Relaxed point defects in SrZn2As2 (Pnma)

Each is one defect in a periodic cell, named by the atoms that it adds and removes. Nearby atoms may have rearranged, and its site needn't be the most stable one. Unless it was free, the lattice is the bulk crystal's, which may come from another functional.

One interstitial Zn atom (As24Sr12Zn25, charge +2), loosely relaxed in r2SCAN+rVV10:
61
Lattice="-9.8404 0 0 0 0 -10.6751 0 -12.3495 0" pbc="T T T"
As -6.401 -11.32 -10.364
As -6.403 -3.081 -10.364
As -6.446 -7.201 -10.338
Zn -8.949 -11.218 -10.21
Zn -8.893 -7.207 -10.164
Zn -8.951 -3.198 -10.208
Zn -7.473 -1.026 -9.605
Zn -5.021 -1.024 -9.45
Zn -5.382 -9.21 -9.423
Zn -5.382 -5.194 -9.424
As -9.556 -9.254 -8.858
As -9.557 -5.173 -8.86
As -9.669 -1.046 -8.82
Sr -2.372 -11.267 -8.683
Sr -2.389 -7.22 -8.712
Sr -2.378 -3.164 -8.682
Sr -7.327 -7.207 -7.268
Sr -7.302 -11.213 -7.181
Sr -7.296 -3.188 -7.186
As -4.624 -9.271 -7.107
As -4.626 -5.142 -7.107
As -4.579 -1.03 -7.1
Zn -0.445 -9.255 -6.492
Zn -0.445 -5.147 -6.497
Zn -0.465 -1.026 -6.395
Zn -3.948 -11.311 -5.813
Zn -3.959 -7.202 -5.838
Zn -3.949 -3.097 -5.815
As -1.506 -7.201 -5.678
As -1.495 -11.301 -5.644
As -1.498 -3.101 -5.646
As -8.198 -9.239 -4.969
As -8.199 -5.17 -4.975
As -8.184 -1.029 -5.042
Zn -5.742 -9.239 -4.797
Zn -5.742 -5.168 -4.797
Zn -5.722 -1.028 -4.845
Zn -9.216 -11.315 -4.157
Zn -9.22 -3.096 -4.161
Zn -9.288 -7.203 -4.136
As -5.089 -11.321 -3.53
As -5.058 -7.201 -3.524
As -5.089 -3.08 -3.533
Sr -2.399 -9.248 -3.382
Sr -2.395 -5.156 -3.381
Sr -2.383 -1.023 -3.419
Sr -7.28 -1.02 -2.121
Sr -7.329 -9.215 -1.956
Sr -7.325 -5.167 -1.959
As -0.166 -11.296 -1.819
As -0.203 -7.198 -1.778
As -0.167 -3.103 -1.821
Zn -4.238 -11.357 -1.229
Zn -4.334 -7.21 -1.178
Zn -4.241 -3.062 -1.23
Zn -0.726 -1.027 -0.582
Zn -0.88 -9.251 -0.505
Zn -0.883 -5.153 -0.501
As -3.338 -9.278 -0.303
As -3.342 -5.142 -0.306
As -3.175 -1.037 -0.343

One interstitial Zn atom (As24Sr12Zn25, charge +1, atomic moments summing to 0.5 μB), loosely relaxed in r2SCAN+rVV10:
61
Lattice="-9.8404 0 0 0 0 -10.6751 0 -12.3495 0" pbc="T T T"
As -6.449 -11.306 -10.396
As -6.454 -3.093 -10.405
As -6.437 -7.197 -10.333
Zn -8.958 -11.25 -10.22
Zn -8.89 -7.208 -10.161
Zn -8.965 -3.166 -10.217
Zn -5.401 -9.243 -9.439
Zn -5.402 -5.151 -9.444
Zn -7.493 -1.028 -9.433
Zn -5.104 -1.026 -9.336
As -9.551 -9.258 -8.864
As -9.546 -5.168 -8.859
As -9.791 -1.051 -8.888
Sr -2.387 -11.282 -8.689
Sr -2.391 -7.213 -8.713
Sr -2.396 -3.153 -8.686
Sr -7.318 -7.205 -7.279
Sr -7.225 -11.272 -7.202
Sr -7.24 -3.143 -7.213
As -4.612 -9.26 -7.117
As -4.614 -5.149 -7.12
As -4.41 -1.031 -7.044
Zn -0.436 -9.25 -6.506
Zn -0.44 -5.151 -6.506
Zn -0.434 -1.027 -6.437
Zn -3.894 -11.266 -5.795
Zn -3.957 -7.2 -5.832
Zn -3.899 -3.14 -5.794
As -1.505 -7.201 -5.677
As -1.452 -11.296 -5.641
As -1.457 -3.107 -5.639
As -8.183 -9.237 -4.987
As -8.182 -5.175 -4.986
As -8.157 -1.034 -5.05
Zn -5.686 -1.035 -4.861
Zn -5.732 -9.229 -4.8
Zn -5.732 -5.181 -4.803
Zn -9.193 -11.317 -4.16
Zn -9.2 -3.098 -4.159
Zn -9.279 -7.204 -4.144
As -5.08 -11.313 -3.549
As -5.043 -7.202 -3.51
As -5.082 -3.095 -3.545
Sr -2.381 -9.25 -3.374
Sr -2.38 -5.15 -3.372
Sr -2.401 -1.025 -3.431
Sr -7.281 -1.023 -2.083
Sr -7.333 -9.21 -1.965
Sr -7.338 -5.172 -1.965
As -0.191 -11.307 -1.828
As -0.203 -7.196 -1.782
As -0.199 -3.092 -1.83
Zn -4.302 -11.335 -1.227
Zn -4.319 -7.207 -1.162
Zn -4.296 -3.071 -1.226
Zn -0.848 -1.028 -0.588
Zn -0.871 -9.256 -0.499
Zn -0.871 -5.148 -0.489
As -3.333 -9.282 -0.301
As -3.332 -5.134 -0.303
As -3.298 -1.028 -0.349

As in place of one Sr atom (As25Sr11Zn24, charge +1), relaxed in r2SCAN+rVV10:
60
Lattice="-9.8404 0 0 0 0 -10.6751 0 -12.3495 0" pbc="T T T"
As -6.556 -7.151 -10.387
As -6.537 -3.085 -10.356
As -6.488 -11.299 -10.231
Zn -9.011 -7.207 -10.16
Zn -9 -3.09 -10.155
Zn -8.931 -11.32 -9.965
Zn -5.394 -9.124 -9.631
Zn -5.354 -1.115 -9.601
Zn -5.487 -5.133 -9.508
As -9.661 -9.244 -8.883
As -9.645 -5.151 -8.873
As -9.626 -1.063 -8.855
Sr -2.439 -7.2 -8.753
Sr -2.386 -11.325 -8.715
Sr -2.444 -3.127 -8.742
As -6.441 -11.386 -7.71
Sr -7.463 -7.291 -7.301
Sr -7.459 -3.011 -7.289
As -4.782 -9.423 -7.176
As -4.783 -5.167 -7.152
As -4.696 -0.922 -7.147
Zn -0.47 -9.289 -6.518
Zn -0.624 -5.146 -6.526
Zn -0.489 -1.01 -6.511
Zn -4.079 -7.147 -5.793
Zn -4.09 -3.171 -5.784
Zn -3.945 -11.317 -5.675
As -1.647 -7.25 -5.717
As -1.657 -3.051 -5.698
As -1.542 -11.318 -5.634
As -8.277 -9.278 -5.002
As -8.376 -5.145 -5.036
As -8.276 -1.011 -5.015
Zn -5.845 -9.286 -4.805
Zn -5.907 -5.15 -4.83
Zn -5.84 -1.03 -4.8
Zn -9.294 -7.244 -4.158
Zn -9.289 -3.053 -4.155
Zn -9.285 -11.321 -4.134
As -5.195 -7.194 -3.555
As -5.192 -11.331 -3.459
As -5.199 -3.104 -3.532
Sr -2.407 -9.241 -3.38
Sr -2.429 -5.153 -3.384
Sr -2.397 -1.048 -3.365
Sr -7.454 -5.12 -1.973
Sr -7.471 -9.211 -1.95
Sr -7.453 -1.035 -1.942
As -0.263 -7.183 -1.829
As -0.255 -3.079 -1.818
As -0.175 -11.308 -1.744
Zn -4.27 -11.328 -1.18
Zn -4.403 -7.201 -1.226
Zn -4.392 -3.109 -1.202
Zn -0.876 -9.242 -0.506
Zn -0.908 -5.14 -0.516
Zn -0.85 -1.026 -0.472
As -3.329 -9.244 -0.353
As -3.369 -5.162 -0.34
As -3.311 -1.062 -0.343

As in place of one Sr atom (As25Sr11Zn24, charge -1), loosely relaxed in r2SCAN+rVV10:
60
Lattice="-9.8404 0 0 0 0 -10.6751 0 -12.3495 0" pbc="T T T"
As -6.531 -7.163 -10.368
As -6.502 -3.037 -10.355
As -6.49 -11.276 -10.273
Zn -9.009 -7.273 -10.197
Zn -8.964 -3.121 -10.157
Zn -8.882 -11.37 -9.889
Zn -5.488 -5.1 -9.504
Zn -5.524 -9.183 -9.442
Zn -5.484 -0.969 -9.424
As -9.77 -9.282 -8.913
As -9.645 -5.194 -8.887
As -9.693 -1.105 -8.891
Sr -2.496 -7.232 -8.753
Sr -2.463 -11.413 -8.742
Sr -2.458 -3.115 -8.725
As -7.044 -10.109 -7.372
Sr -7.462 -7.078 -7.357
Sr -7.395 -2.918 -7.305
As -4.708 -5.175 -7.166
As -4.577 -9.389 -7.061
As -4.625 -1.122 -7.139
Zn -0.586 -9.319 -6.537
Zn -0.559 -5.188 -6.519
Zn -0.44 -1.05 -6.509
Zn -4.087 -7.211 -5.857
Zn -3.993 -3.143 -5.856
Zn -3.986 -11.464 -5.824
As -1.551 -11.383 -5.662
As -1.622 -7.258 -5.68
As -1.544 -3.126 -5.656
As -8.205 -9.311 -5.101
As -8.259 -5.101 -5.039
As -8.259 -1.05 -4.976
Zn -5.831 -1.024 -4.896
Zn -5.811 -5.142 -4.84
Zn -5.745 -9.324 -4.732
Zn -9.247 -7.198 -4.26
Zn -9.29 -11.344 -4.193
Zn -9.289 -3.076 -4.109
As -5.122 -11.381 -3.517
As -5.155 -7.205 -3.527
As -5.128 -3.096 -3.547
Sr -2.454 -9.322 -3.403
Sr -2.462 -5.17 -3.397
Sr -2.425 -1.072 -3.384
Sr -7.39 -5.116 -1.972
Sr -7.389 -9.294 -1.931
As -0.226 -7.259 -1.892
Sr -7.392 -1.001 -1.946
As -0.162 -11.33 -1.799
As -0.252 -3.127 -1.783
Zn -4.426 -11.358 -1.171
Zn -4.388 -7.247 -1.191
Zn -4.378 -3.127 -1.199
Zn -0.943 -9.321 -0.564
Zn -0.897 -5.205 -0.531
Zn -0.902 -1.035 -0.523
As -3.386 -9.305 -0.335
As -3.355 -5.195 -0.331
As -3.367 -1.07 -0.342

As in place of one Sr atom (As25Sr11Zn24, charge -3), loosely relaxed in r2SCAN+rVV10:
60
Lattice="-9.8404 0 0 0 0 -10.6751 0 -12.3495 0" pbc="T T T"
As -6.566 -11.386 -10.37
As -6.492 -3.144 -10.406
As -6.497 -7.374 -10.301
Zn -8.953 -7.239 -10.205
Zn -8.954 -3.113 -10.204
Zn -5.541 -5.244 -9.519
Zn -5.469 -1.025 -9.528
Zn -5.921 -9.49 -8.955
As -9.822 -9.203 -8.964
As -9.613 -5.168 -8.9
As -9.757 -1.122 -8.929
Zn -8.576 -11.342 -8.826
Sr -2.444 -11.302 -8.829
Sr -2.463 -7.195 -8.794
Sr -2.48 -3.077 -8.747
Sr -7.396 -2.942 -7.35
Sr -7.45 -7.306 -7.296
As -4.213 -9.127 -7.207
As -4.704 -5.127 -7.197
As -4.639 -1.09 -7.204
As -7.208 -10.636 -6.968
Zn -0.733 -9.211 -6.628
Zn -0.51 -5.102 -6.525
Zn -0.477 -1.022 -6.528
Zn -4.153 -11.298 -5.997
Zn -4.009 -3.083 -5.874
As -1.615 -11.324 -5.753
Zn -4.017 -7.103 -5.846
As -1.552 -7.122 -5.63
As -1.558 -3.085 -5.64
As -8.245 -9.351 -5.062
As -8.176 -5.15 -5.088
As -8.294 -1.109 -5.001
Zn -5.873 -0.914 -4.962
Zn -5.708 -9.328 -4.901
Zn -5.745 -5.135 -4.845
Zn -9.397 -11.393 -4.242
Zn -9.285 -7.158 -4.246
Zn -9.248 -3.153 -4.126
As -5.148 -3.042 -3.583
As -5.092 -11.34 -3.537
As -5.151 -7.213 -3.539
Sr -2.448 -9.29 -3.448
Sr -2.47 -5.129 -3.38
Sr -2.454 -0.979 -3.442
Sr -7.377 -9.379 -1.953
Sr -7.356 -5.211 -1.981
Sr -7.414 -1.013 -1.982
As -0.155 -11.334 -1.887
As -0.181 -7.221 -1.885
As -0.249 -3.121 -1.815
Zn -4.41 -7.269 -1.173
Zn -4.366 -3.088 -1.248
Zn -4.433 -11.302 -1.125
Zn -0.896 -9.346 -0.624
Zn -0.851 -0.955 -0.579
Zn -0.89 -5.173 -0.533
As -3.321 -9.271 -0.401
As -3.367 -5.162 -0.352
As -3.333 -1.045 -0.391

As in place of one Sr atom (As25Sr11Zn24, charge -5), loosely relaxed in r2SCAN+rVV10:
60
Lattice="-9.8404 0 0 0 0 -10.6751 0 -12.3495 0" pbc="T T T"
As -6.425 -11.163 -10.452
As -6.5 -7.138 -10.36
As -6.497 -2.939 -10.199
Zn -8.954 -7.175 -10.145
Zn -8.964 -3.099 -10.124
Zn -5.373 -9.205 -9.501
Zn -5.534 -5.071 -9.419
Zn -8.62 -11.182 -9.266
As -0.043 -1.064 -9.087
As -9.834 -9.12 -8.924
Zn -6.07 -0.687 -8.914
Sr -2.485 -11.363 -8.831
As -9.593 -5.146 -8.788
Sr -2.445 -3.001 -8.754
Sr -2.512 -7.199 -8.68
Sr -7.36 -7.339 -7.264
As -7.632 -11.955 -7.248
As -4.616 -9.242 -7.177
Sr -7.479 -2.894 -7.168
As -4.694 -5.183 -7.107
As -4.446 -1.2 -7.104
Zn -0.487 -9.175 -6.494
Zn -0.001 -0.663 -6.525
Zn -0.519 -5.094 -6.436
Zn -3.976 -11.407 -5.933
Zn -6.43 -10.381 -5.887
As -1.564 -11.251 -5.796
Zn -4.085 -7.269 -5.786
Zn -3.83 -3.212 -5.813
As -1.386 -2.961 -5.657
As -1.601 -7.124 -5.602
As -8.356 -9.228 -4.982
As -8.145 -5.211 -5.018
Zn -5.762 -1.071 -4.803
Zn -5.698 -5.166 -4.746
As -8.205 -1.275 -4.561
Zn -9.33 -11.387 -4.226
Zn -9.265 -7.157 -4.092
Zn -9.302 -3.306 -4.011
As -5.122 -11.276 -3.684
Sr -2.508 -9.28 -3.478
As -5.136 -7.244 -3.512
As -4.996 -3.124 -3.493
Sr -2.459 -0.945 -3.496
Sr -2.429 -5.115 -3.308
Sr -7.276 -9.252 -2.109
As -0.159 -11.291 -1.891
Sr -7.309 -5.06 -1.929
As -0.23 -7.168 -1.774
As -0.267 -3.184 -1.73
Sr -7.41 -0.924 -1.71
Zn -4.449 -11.317 -1.309
Zn -4.331 -7.153 -1.226
Zn -4.416 -3.028 -1.098
Zn -0.955 -0.965 -0.71
Zn -0.88 -9.32 -0.608
As -3.337 -9.255 -0.435
Zn -0.918 -5.159 -0.394
As -3.374 -0.972 -0.444
As -3.379 -5.127 -0.226

As in place of one Sr atom (As25Sr11Zn24, charge -2, atomic moments summing to 0.5 μB), loosely relaxed in r2SCAN+rVV10:
60
Lattice="-9.8404 0 0 0 0 -10.6751 0 -12.3495 0" pbc="T T T"
As -6.52 -11.31 -10.35
As -6.496 -3.064 -10.384
As -6.514 -7.249 -10.344
Zn -8.987 -7.273 -10.203
Zn -8.953 -3.135 -10.185
Zn -5.524 -5.148 -9.521
Zn -5.462 -0.967 -9.489
Zn -5.663 -9.306 -9.226
Zn -8.57 -11.407 -9.006
As -9.831 -9.258 -8.954
As -9.632 -5.196 -8.897
As -9.742 -1.14 -8.901
Sr -2.451 -11.361 -8.802
Sr -2.508 -7.228 -8.766
Sr -2.481 -3.111 -8.734
Sr -7.452 -7.174 -7.333
Sr -7.394 -2.927 -7.332
As -7.259 -10.238 -7.211
As -4.705 -5.164 -7.189
As -4.648 -1.102 -7.175
As -4.334 -9.249 -7.127
Zn -0.706 -9.265 -6.597
Zn -0.531 -5.14 -6.526
Zn -0.472 -1.078 -6.504
Zn -4.056 -11.401 -5.907
Zn -4.015 -3.119 -5.873
Zn -4.027 -7.155 -5.831
As -1.585 -11.374 -5.732
As -1.567 -7.181 -5.644
As -1.572 -3.126 -5.634
As -8.247 -9.317 -5.05
As -8.223 -5.103 -5.064
As -8.271 -1.067 -5.001
Zn -5.736 -9.342 -4.872
Zn -5.783 -5.147 -4.854
Zn -5.841 -1.007 -4.914
Zn -9.362 -11.374 -4.232
Zn -9.263 -7.16 -4.245
Zn -9.265 -3.093 -4.107
As -5.145 -3.084 -3.568
As -5.115 -11.366 -3.544
As -5.165 -7.219 -3.546
Sr -2.448 -9.313 -3.437
Sr -2.468 -5.161 -3.384
Sr -2.425 -1.029 -3.418
Sr -7.369 -5.157 -1.976
Sr -7.425 -0.983 -1.954
As -0.168 -11.321 -1.879
Sr -7.384 -9.337 -1.945
As -0.205 -7.244 -1.883
As -0.248 -3.122 -1.79
Zn -4.388 -11.344 -1.179
Zn -4.401 -7.268 -1.199
Zn -4.37 -3.106 -1.235
Zn -0.932 -9.355 -0.609
Zn -0.846 -0.96 -0.567
Zn -0.897 -5.201 -0.534
As -3.371 -9.293 -0.361
As -3.368 -5.186 -0.352
As -3.329 -1.069 -0.376

As in place of one Sr atom (As25Sr11Zn24, charge -4, atomic moments summing to 0.5 μB), loosely relaxed in r2SCAN+rVV10:
60
Lattice="-9.8404 0 0 0 0 -10.6751 0 -12.3495 0" pbc="T T T"
As -6.52 -11.212 -10.4
As -6.479 -7.137 -10.349
As -6.495 -2.893 -10.255
Zn -8.935 -7.188 -10.14
Zn -8.962 -3.077 -10.145
Zn -5.404 -9.252 -9.5
Zn -5.531 -5.027 -9.462
Zn -8.657 -11.23 -9.043
As -0.021 -1.093 -8.971
Zn -5.901 -0.733 -8.951
As -9.831 -9.141 -8.922
Sr -2.471 -11.346 -8.814
As -9.571 -5.144 -8.799
Sr -2.503 -7.208 -8.689
Sr -2.468 -3.064 -8.729
Sr -7.332 -7.291 -7.27
Sr -7.43 -2.929 -7.264
As -7.367 -11.915 -7.162
As -4.575 -9.227 -7.184
As -4.706 -5.184 -7.131
As -4.343 -1.188 -7.094
Zn -0.552 -1.081 -6.562
Zn -0.468 -9.232 -6.499
Zn -0.48 -5.192 -6.446
Zn -3.966 -11.378 -5.908
As -1.545 -11.325 -5.768
Zn -6.341 -10.245 -5.753
Zn -4.065 -7.257 -5.785
Zn -3.944 -3.226 -5.792
As -1.591 -7.192 -5.596
As -1.494 -3.157 -5.568
As -8.332 -9.134 -4.987
As -8.157 -5.1 -5.01
As -8.257 -1.009 -5.004
Zn -5.737 -1.071 -4.869
Zn -5.718 -5.185 -4.747
Zn -9.363 -11.254 -4.23
Zn -9.272 -7.076 -4.093
Zn -9.227 -3.095 -4.071
As -5.145 -11.313 -3.64
Sr -2.532 -9.3 -3.46
As -5.14 -7.247 -3.518
As -5.101 -3.1 -3.481
Sr -2.449 -0.994 -3.449
Sr -2.449 -5.159 -3.299
Sr -7.286 -9.234 -2.08
As -0.136 -11.296 -1.88
Sr -7.323 -5.063 -1.926
Sr -7.396 -0.924 -1.939
As -0.22 -7.156 -1.767
As -0.224 -3.113 -1.758
Zn -4.465 -11.329 -1.234
Zn -4.341 -7.154 -1.225
Zn -4.395 -3.022 -1.111
Zn -0.874 -9.328 -0.602
Zn -0.933 -0.95 -0.636
As -3.344 -9.257 -0.426
Zn -0.884 -5.134 -0.411
As -3.356 -0.98 -0.391
As -3.354 -5.122 -0.251

As in place of one Zn atom (As25Sr12Zn23, charge +1), relaxed in r2SCAN+rVV10:
60
Lattice="-9.8404 0 0 0 0 -10.6751 0 -12.3495 0" pbc="T T T"
As -6.491 -11.31 -10.358
As -6.49 -7.187 -10.365
As -6.49 -3.082 -10.367
Zn -8.949 -7.198 -10.179
Zn -8.951 -3.093 -10.178
Zn -8.949 -11.322 -10.089
Zn -5.458 -9.252 -9.5
Zn -5.443 -5.137 -9.503
Zn -5.458 -1.023 -9.504
As -9.602 -5.152 -8.876
Sr -2.452 -11.328 -8.782
As -9.577 -9.251 -8.842
As -9.576 -1.048 -8.84
Sr -2.463 -7.201 -8.717
Sr -2.455 -3.109 -8.718
Sr -7.332 -11.327 -7.331
Sr -7.359 -7.167 -7.344
Sr -7.357 -3.137 -7.344
As -4.696 -9.251 -7.144
As -4.692 -5.145 -7.142
As -4.697 -1.037 -7.147
Zn -0.582 -9.234 -6.535
Zn -0.541 -5.143 -6.526
Zn -0.59 -1.046 -6.535
Zn -4.132 -11.321 -5.879
Zn -4.034 -7.199 -5.844
Zn -4.034 -3.089 -5.843
As -1.653 -11.311 -5.741
As -1.583 -7.192 -5.658
As -1.583 -3.092 -5.656
As -8.214 -9.227 -5.053
As -8.21 -1.095 -5.074
As -8.264 -5.155 -5.016
Zn -5.763 -9.266 -4.805
Zn -5.808 -5.147 -4.824
Zn -5.763 -1.031 -4.808
As -9.346 -11.338 -4.204
Zn -9.334 -7.198 -4.158
Zn -9.331 -3.108 -4.157
As -5.142 -11.321 -3.517
As -5.149 -7.201 -3.529
As -5.149 -3.089 -3.526
Sr -2.491 -9.248 -3.366
Sr -2.468 -5.142 -3.374
Sr -2.485 -1.041 -3.37
Sr -7.392 -5.128 -1.957
Sr -7.357 -9.235 -1.924
Sr -7.357 -1.023 -1.929
As -0.24 -7.198 -1.811
As -0.239 -3.066 -1.81
As -0.228 -11.295 -1.702
Zn -4.358 -11.329 -1.172
Zn -4.373 -7.203 -1.185
Zn -4.372 -3.1 -1.182
Zn -0.892 -9.213 -0.453
Zn -0.884 -5.141 -0.513
Zn -0.886 -1.042 -0.459
As -3.345 -9.26 -0.318
As -3.336 -5.154 -0.322
As -3.339 -1.047 -0.321

Sr in place of one As atom (As23Sr13Zn24, charge +1), loosely relaxed in r2SCAN+rVV10:
60
Lattice="-9.8404 0 0 0 0 -10.6751 0 -12.3495 0" pbc="T T T"
As -6.56 -7.17 -10.372
As -6.512 -2.96 -10.45
Zn -8.279 -11.067 -10.164
Zn -9.017 -7.148 -10.184
Zn -8.963 -3.025 -10.113
Zn -5.526 -5.093 -9.532
Zn -6.119 -9.419 -9.414
Zn -5.153 -1.437 -9.249
As -9.575 -9.227 -8.873
As -9.612 -5.098 -8.884
As -9.386 -0.877 -8.864
Sr -2.548 -7.218 -8.721
Sr -2.379 -3.251 -8.668
Sr -2.366 -11.309 -8.615
Sr -7.478 -7.161 -7.291
Sr -7.444 -3.071 -7.269
As -4.813 -9.228 -7.246
As -4.811 -5.119 -7.167
Sr -7.404 -11.341 -7.124
As -4.709 -0.987 -7.02
Zn -0.6 -1.004 -6.586
Zn -0.569 -9.207 -6.535
Zn -0.561 -5.146 -6.524
Zn -4.113 -11.184 -5.86
Zn -4.161 -7.187 -5.881
Zn -4.101 -3.134 -5.831
As -1.691 -7.167 -5.721
As -1.637 -3.089 -5.7
As -1.635 -11.273 -5.642
As -8.362 -9.246 -5.022
As -8.331 -5.159 -4.99
As -8.425 -1.067 -5.027
Zn -5.886 -9.206 -4.904
Zn -5.875 -5.155 -4.813
Zn -5.96 -1.025 -4.813
Zn -9.444 -7.196 -4.207
Zn -9.454 -3.149 -4.173
Zn -9.425 -11.309 -4.149
As -5.312 -11.292 -3.632
As -5.206 -7.201 -3.518
As -5.238 -3.073 -3.537
Sr -2.559 -1.089 -3.494
Sr -2.588 -9.18 -3.445
Sr -2.551 -5.169 -3.387
Sr -7.589 -9.031 -2.074
Sr -7.735 -1.229 -2.124
Sr -7.457 -5.15 -1.952
As -0.362 -7.188 -1.832
As -0.337 -3.117 -1.784
As -0.068 -11.311 -1.687
Zn -2.476 -11.326 -1.341
Zn -4.374 -3.113 -1.234
Zn -4.446 -7.282 -1.145
Sr -5.355 -11.553 -0.748
Zn -0.961 -5.156 -0.5
Zn -0.906 -9.211 -0.431
Zn -0.745 -1.034 -0.367
As -3.419 -5.189 -0.326
As -3.416 -9.32 -0.157
As -3.217 -1.175 -0.158

Sr in place of one As atom (As23Sr13Zn24, charge +3), loosely relaxed in r2SCAN+rVV10:
60
Lattice="-9.8404 0 0 0 0 -10.6751 0 -12.3495 0" pbc="T T T"
As -6.534 -11.314 -10.616
As -6.518 -7.13 -10.312
As -6.51 -3.158 -10.317
Zn -8.993 -11.322 -10.163
Zn -8.995 -7.141 -10.123
Zn -8.988 -3.163 -10.105
Zn -5.512 -9.25 -9.589
Zn -5.509 -1.03 -9.621
Zn -5.402 -5.143 -9.431
As -9.563 -9.268 -8.861
As -9.654 -5.156 -8.851
As -9.563 -1.037 -8.859
Sr -2.406 -7.182 -8.734
Sr -2.407 -3.107 -8.744
Sr -2.368 -11.322 -8.639
Sr -7.287 -11.325 -7.361
As -4.565 -9.29 -7.302
Sr -7.382 -7.185 -7.296
Sr -7.384 -3.115 -7.299
As -4.571 -1 -7.329
As -4.635 -5.151 -7.111
Zn -0.474 -9.313 -6.486
Zn -0.478 -5.146 -6.486
Zn -0.469 -0.971 -6.478
Zn -3.945 -7.2 -5.907
Zn -3.941 -3.09 -5.921
Zn -4.168 -11.323 -5.679
As -1.483 -7.225 -5.695
As -1.482 -3.066 -5.703
As -1.61 -11.317 -5.635
Zn -5.631 -1.201 -5.161
Zn -5.622 -9.115 -5.111
As -8.217 -5.146 -4.992
As -8.094 -9.297 -4.924
As -8.1 -1.006 -4.918
Zn -5.773 -5.143 -4.843
Zn -9.365 -11.322 -4.224
Zn -9.271 -7.199 -4.163
Zn -9.278 -3.101 -4.161
As -5.085 -7.251 -3.563
As -5.09 -3.021 -3.576
Sr -2.353 -9.196 -3.406
Sr -2.446 -5.145 -3.413
Sr -2.339 -1.102 -3.416
Sr -6.249 -11.364 -3.235
Sr -7.383 -5.143 -1.969
As -0.228 -11.312 -1.827
As -0.305 -7.151 -1.806
As -0.312 -3.131 -1.799
Sr -7.691 -8.909 -1.737
Sr -7.727 -1.384 -1.707
Zn -4.439 -7.178 -1.192
Zn -4.439 -3.1 -1.206
Zn -4.178 -11.304 -0.754
Zn -0.886 -9.262 -0.488
Zn -0.961 -5.147 -0.478
Zn -0.889 -1.023 -0.484
As -3.319 -9.188 -0.363
As -3.319 -1.076 -0.389
As -3.398 -5.138 -0.344

Sr in place of one As atom (As23Sr13Zn24, charge +5), loosely relaxed in r2SCAN+rVV10:
60
Lattice="-9.8404 0 0 0 0 -10.6751 0 -12.3495 0" pbc="T T T"
As -6.547 -7.296 -10.458
As -6.535 -3.099 -10.421
Zn -8.984 -7.182 -10.198
Zn -8.972 -3.114 -10.193
Zn -9.209 -11.343 -10.136
Zn -5.457 -5.197 -9.553
Zn -5.263 -1.505 -9.259
Zn -5.162 -8.698 -9.182
As -9.509 -9.295 -8.9
As -9.588 -5.147 -8.926
As -9.534 -1.027 -8.884
Sr -2.375 -3.193 -8.753
Sr -2.325 -7.069 -8.741
Sr -2.501 -11.332 -8.567
Sr -7.444 -7.191 -7.264
Sr -7.438 -3.131 -7.262
As -4.752 -5.165 -7.203
Sr -7.477 -11.343 -7.147
As -4.741 -0.963 -7.058
As -4.757 -9.351 -7.006
Zn -0.57 -9.269 -6.564
Zn -0.488 -5.133 -6.567
Zn -0.549 -0.988 -6.531
Zn -4.075 -7.168 -5.901
Zn -4.069 -3.146 -5.924
As -1.593 -7.174 -5.78
As -1.589 -3.084 -5.784
Zn -4.062 -11.334 -5.685
As -1.609 -11.305 -5.619
As -8.34 -9.287 -5.013
As -8.316 -5.155 -5
As -8.308 -1.031 -4.991
Zn -5.854 -5.157 -4.88
Zn -5.87 -9.319 -4.695
Zn -5.834 -1.029 -4.745
Zn -9.403 -11.338 -4.162
Zn -9.423 -7.186 -4.229
Zn -9.421 -3.121 -4.216
As -5.189 -7.198 -3.6
As -5.161 -3.112 -3.602
Sr -2.476 -9.07 -3.512
Sr -2.469 -1.207 -3.504
Sr -2.515 -5.135 -3.436
As -5.07 -11.334 -3.278
Sr -7.733 -8.998 -2.139
Sr -7.632 -1.324 -2.119
Sr -7.42 -5.149 -2.01
As -0.313 -11.318 -1.78
As -0.337 -7.16 -1.833
As -0.333 -3.108 -1.82
Zn -2.933 -11.306 -1.392
Zn -4.433 -7.147 -1.287
Zn -4.436 -3.108 -1.27
Zn -0.927 -9.168 -0.462
Zn -0.968 -5.137 -0.529
Zn -0.951 -1.115 -0.453
As -3.411 -5.132 -0.368
Sr -5.701 -11.18 -0.206
As -3.393 -9.174 -0.229
As -3.45 -1.053 -0.241

Sr in place of one As atom (As23Sr13Zn24, charge -1), loosely relaxed in r2SCAN+rVV10:
60
Lattice="-9.8404 0 0 0 0 -10.6751 0 -12.3495 0" pbc="T T T"
As -6.528 -7.133 -10.393
As -6.522 -3.138 -10.378
Zn -7.805 -11.323 -10.239
Zn -8.998 -7.196 -10.142
Zn -8.988 -3.094 -10.135
Zn -5.526 -5.141 -9.47
Zn -6.443 -9.375 -9.44
Zn -6.344 -0.884 -9.449
As -9.655 -5.151 -8.861
As -9.435 -9.307 -8.803
As -9.47 -1.002 -8.798
Sr -2.523 -7.153 -8.675
Sr -2.507 -3.141 -8.686
Sr -2.26 -11.329 -8.65
As -4.875 -9.274 -7.321
Sr -7.492 -7.157 -7.253
Sr -7.482 -3.132 -7.26
As -4.862 -1.022 -7.307
Sr -7.53 -11.335 -7.104
As -4.829 -5.146 -7.114
Zn -0.603 -9.211 -6.531
Zn -0.641 -5.141 -6.518
Zn -0.616 -1.073 -6.519
Zn -4.176 -11.316 -5.973
Zn -4.214 -7.256 -5.892
Zn -4.209 -3.033 -5.895
As -1.731 -7.18 -5.683
As -1.729 -3.108 -5.672
As -1.649 -11.315 -5.624
Zn -5.894 -9.262 -4.958
As -8.388 -9.238 -5.003
As -8.359 -5.152 -4.993
As -8.396 -1.083 -4.993
Zn -5.897 -1.043 -4.956
Zn -5.882 -5.148 -4.76
Zn -9.447 -7.191 -4.195
Zn -9.458 -3.131 -4.169
Zn -9.372 -11.325 -4.066
As -5.344 -11.327 -3.687
Sr -2.624 -9.197 -3.459
As -5.21 -7.226 -3.499
As -5.215 -3.071 -3.496
Sr -2.636 -1.095 -3.455
Sr -2.589 -5.147 -3.365
Sr -7.517 -8.97 -2.083
Sr -7.504 -1.291 -2.084
Sr -7.471 -5.131 -1.928
As -0.299 -7.17 -1.827
As -0.31 -3.111 -1.806
As -9.533 -11.322 -1.551
Zn -2.18 -11.326 -1.452
Zn -4.371 -7.317 -1.102
Zn -4.378 -3.005 -1.106
Sr -5.058 -11.271 -0.774
Zn -0.961 -5.147 -0.502
Zn -0.682 -9.245 -0.425
Zn -0.717 -1.042 -0.406
As -3.413 -5.157 -0.316
As -3.116 -9.223 -0.125
As -3.174 -1.073 -0.144
